Ca2Pd3Zn (R-3m)

This crystal was derived from Ca2Pd3Ag (R-3m; itself a constructed crystal) by replacing Ag by Zn.

Structure relaxed by r2SCAN in a DFT program. Relaxed separately: the hybrid HSE06.

Computing times, on virtual CPUs of a shared AMD EPYC server
Method | k-points | One run
r2SCAN | 9×9×9 | 47 s on 1 CPU
r2SCAN+SOC | 9×9×9 | 55 s on 2 CPUs
HSE06 | 7×7×7 | 36 s on 6 CPUs
One run is the wall time to compute the 6-atom cell from scratch, at fixed geometry with those k-points, plus any analysis of its bands, orbitals and charges, which differs between methods.

The plasma energy is the unscreened one, from the bands' slopes on the Fermi surface, which was sampled on a fine grid of its own, and not on the k-mesh. It is not the plasmon's energy, which is shifted by transitions between bands. Among metals that have been measured, Drude fits to optical data mostly come within 10% of such values for simple and noble metals. They are up to about 40% lower for transition metals and their compounds, and lower still for strongly correlated ones. The mean over directions is a root mean square. The resistivity is only the part that phonons cause in a perfect, ordered crystal, by the Boltzmann equation with harmonic phonons and no thermal expansion. In tests, half of 74 compounds measured 1.1 to 2 times r2SCAN's value, or 1.2 to 2.1 times PBEsol's, in part from their defects. A quarter measured more, carbides often several times as much, and a few about a third less than was computed. The mean over directions is the inverse of the mean conductivity, and is near a polycrystal's value. HSE06 tends to make a metal's bands too wide and its moments too large, so a GGA is often nearer to measurement.

The crystal is trigonal (R-3m). Its primitive cell in POSCAR format:
Ca2Pd3Zn
1.0
2.801 1.6171 4.1158
-2.801 1.6171 4.1158
0 -3.2343 4.1158
Ca Pd Zn
2 3 1
Direct
0.3724 0.3724 0.3724
0.6276 0.6276 0.6276
0 0 0.5
0.5 0 0
0 0.5 0
0 0 0

Method | Formation energy (eV/atom) | Volume per atom (Å³) | Resistivity from phonons at 300 K (mean over directions), in μΩ cm | Drude plasma energy (mean over directions), in eV
r2SCAN | −0.737 | 18.64 | 10.0 | 4.37
HSE06 | −0.814 | 19.08 | n/a | n/a

It has no band gap in r2SCAN. It has none in HSE06 either.

At 0 K, r2SCAN finds no imaginary vibration in a supercell of 48 atoms.